Relaxed structures from a DFT study of these cases:
- Mg in place of one Al atom in the top plane of the Al-terminated θ-CuAl2(001) surface
- Mg in place of one Al atom 2.3 Å below the Al-terminated θ-CuAl2(001) surface
- Mg in place of one Al atom 4.7 Å below the Al-terminated θ-CuAl2(001) surface

They can include metastable forms, forms that only their symmetry keeps from distorting, and reference structures, such as a clean host or a free molecule. Many lattices were held, and may come from another functional. Learned potentials proposed many of the starting structures, and made any amorphous part.

A slab (47 Al, 20 Cu and 1 Mg atoms), relaxed in rev-vdW-DF2 with the first 24 atoms held:
68
Lattice="8.5418 0 0 0 8.5418 0 0 0 25.7" pbc="T T F"
Al 2.135 0.783 5.5
Al 5.054 2.135 5.5
Al 7.758 2.135 5.5
Al 2.135 3.488 5.5
Al 6.406 5.054 5.5
Al 0.783 6.406 5.5
Al 3.488 6.406 5.5
Al 6.406 7.758 5.5
Cu 0 0 6.717
Cu 4.271 0 6.717
Cu 0 4.271 6.717
Cu 4.271 4.271 6.717
Al 6.406 0.783 7.934
Al 0.783 2.135 7.934
Al 3.488 2.135 7.934
Al 6.406 3.488 7.934
Al 2.135 5.054 7.934
Al 5.054 6.406 7.934
Al 7.758 6.406 7.934
Al 2.135 7.758 7.934
Cu 0 0 9.15
Cu 4.271 0 9.15
Cu 0 4.271 9.15
Cu 4.271 4.271 9.15
Al 2.137 0.777 10.361
Al 5.053 2.136 10.365
Al 7.764 2.136 10.362
Al 2.137 3.496 10.361
Al 6.405 5.052 10.355
Al 0.782 6.406 10.358
Al 3.493 6.407 10.361
Al 6.405 7.763 10.355
Cu 4.274 0.001 11.567
Cu 0.001 4.275 11.558
Cu 4.274 4.272 11.567
Cu 0.002 8.539 11.558
Al 0.774 2.136 12.749
Al 6.405 0.772 12.769
Al 3.501 2.137 12.76
Al 6.404 3.499 12.769
Al 2.136 5.054 12.761
Al 5.039 6.407 12.771
Al 7.759 6.407 12.762
Al 2.136 7.759 12.761
Cu 4.266 0.002 14
Cu 4.266 4.271 14
Cu 8.533 4.277 13.978
Cu 8.532 8.538 13.978
Al 2.119 0.792 15.137
Al 7.747 2.137 15.14
Al 2.12 3.483 15.139
Al 5.054 2.137 15.171
Al 6.391 5.071 15.178
Al 0.781 6.408 15.159
Al 3.52 6.408 15.192
Al 6.391 7.744 15.178
Cu 4.261 0.035 16.477
Cu 4.259 4.239 16.478
Cu 8.539 4.281 16.454
Cu 8.537 8.535 16.454
Al 3.36 2.136 17.437
Al 2.12 5.091 17.436
Al 2.119 7.74 17.442
Al 6.415 0.819 17.463
Al 0.726 2.137 17.484
Al 6.415 3.463 17.467
Al 7.708 6.407 17.499
Mg 4.925 6.409 17.848

A slab (47 Al, 20 Cu and 1 Mg atoms), relaxed in rev-vdW-DF2 with the first 24 atoms held:
68
Lattice="8.5418 0 0 0 8.5418 0 0 0 25.7" pbc="T T F"
Al 2.135 0.783 5.5
Al 5.054 2.135 5.5
Al 7.758 2.135 5.5
Al 2.135 3.488 5.5
Al 6.406 5.054 5.5
Al 0.783 6.406 5.5
Al 3.488 6.406 5.5
Al 6.406 7.758 5.5
Cu 0 0 6.717
Cu 4.271 0 6.717
Cu 0 4.271 6.717
Cu 4.271 4.271 6.717
Al 6.406 0.783 7.934
Al 0.783 2.135 7.934
Al 3.488 2.135 7.934
Al 6.406 3.488 7.934
Al 2.135 5.054 7.934
Al 5.054 6.406 7.934
Al 7.758 6.406 7.934
Al 2.135 7.758 7.934
Cu 0 0 9.15
Cu 4.271 0 9.15
Cu 0 4.271 9.15
Cu 4.271 4.271 9.15
Al 0.784 6.406 10.344
Al 2.14 0.778 10.363
Al 5.051 2.136 10.358
Al 7.769 2.136 10.357
Al 2.141 3.493 10.366
Al 6.411 5.05 10.361
Al 3.495 6.406 10.369
Al 6.411 7.764 10.36
Cu 0.011 0.004 11.555
Cu 4.277 -0.001 11.561
Cu 0.01 4.268 11.556
Cu 4.278 4.273 11.562
Al 6.419 0.779 12.743
Al 0.797 2.137 12.746
Al 6.419 3.492 12.746
Al 7.764 6.407 12.728
Al 3.515 2.137 12.758
Al 2.151 5.045 12.766
Al 5.061 6.407 12.754
Al 2.15 7.768 12.764
Cu 0.003 0.048 13.975
Cu 4.306 0.008 13.987
Cu 0.002 4.225 13.977
Cu 4.307 4.265 13.99
Al 2.151 0.777 15.162
Al 5.098 2.137 15.159
Al 7.796 2.137 15.185
Al 2.151 3.499 15.166
Al 6.453 5.053 15.165
Mg 0.823 6.408 15.15
Al 3.605 6.407 15.173
Al 6.453 7.766 15.162
Cu 0.03 0.021 16.506
Cu 4.322 0.017 16.468
Cu 0.03 4.256 16.511
Cu 4.326 4.258 16.475
Al 3.473 2.137 17.442
Al 2.198 5.104 17.449
Al 2.195 7.717 17.448
Al 6.441 0.816 17.477
Al 0.853 2.137 17.487
Al 6.444 3.44 17.472
Al 5.066 6.411 17.511
Al 7.689 6.412 17.456

A slab (47 Al, 20 Cu and 1 Mg atoms), relaxed in rev-vdW-DF2 with the first 24 atoms held:
68
Lattice="8.5418 0 0 0 8.5418 0 0 0 25.7" pbc="T T F"
Al 2.135 0.783 5.5
Al 5.054 2.135 5.5
Al 7.758 2.135 5.5
Al 2.135 3.488 5.5
Al 6.406 5.054 5.5
Al 0.783 6.406 5.5
Al 3.488 6.406 5.5
Al 6.406 7.758 5.5
Cu 0 0 6.717
Cu 4.271 0 6.717
Cu 0 4.271 6.717
Cu 4.271 4.271 6.717
Al 6.406 0.783 7.934
Al 0.783 2.135 7.934
Al 3.488 2.135 7.934
Al 6.406 3.488 7.934
Al 2.135 5.054 7.934
Al 5.054 6.406 7.934
Al 7.758 6.406 7.934
Al 2.135 7.758 7.934
Cu 0 0 9.15
Cu 4.271 0 9.15
Cu 0 4.271 9.15
Cu 4.271 4.271 9.15
Al 7.75 2.136 10.348
Al 0.779 6.406 10.339
Al 3.479 6.406 10.33
Al 2.125 0.778 10.359
Al 5.038 2.136 10.372
Al 2.125 3.493 10.359
Al 6.399 5.05 10.361
Al 6.399 7.762 10.36
Cu 4.24 0.007 11.57
Cu 8.535 0.041 11.56
Cu 8.535 4.23 11.56
Cu 4.24 4.264 11.57
Al 6.39 0.767 12.77
Al 0.749 2.135 12.78
Al 3.466 2.135 12.759
Al 6.39 3.504 12.771
Al 2.082 5.04 12.772
Al 4.823 6.406 12.791
Mg 7.685 6.406 12.767
Al 2.082 7.776 12.772
Cu 4.225 0.015 14.011
Cu 8.524 0.033 14.026
Cu 8.524 4.238 14.026
Cu 4.225 4.255 14.011
Al 2.108 0.786 15.199
Al 5.04 2.134 15.175
Al 7.737 2.135 15.199
Al 2.108 3.485 15.197
Al 6.377 5.059 15.177
Al 0.759 6.405 15.197
Al 3.446 6.405 15.211
Al 6.378 7.753 15.176
Cu 8.518 0 16.516
Cu 4.253 4.272 16.495
Cu 8.516 4.27 16.517
Cu 4.25 8.538 16.496
Al 6.381 0.815 17.482
Al 0.805 2.135 17.489
Al 3.433 2.136 17.474
Al 6.381 3.444 17.478
Al 2.118 5.087 17.489
Al 5.06 6.406 17.492
Al 7.686 6.407 17.484
Al 2.117 7.712 17.485
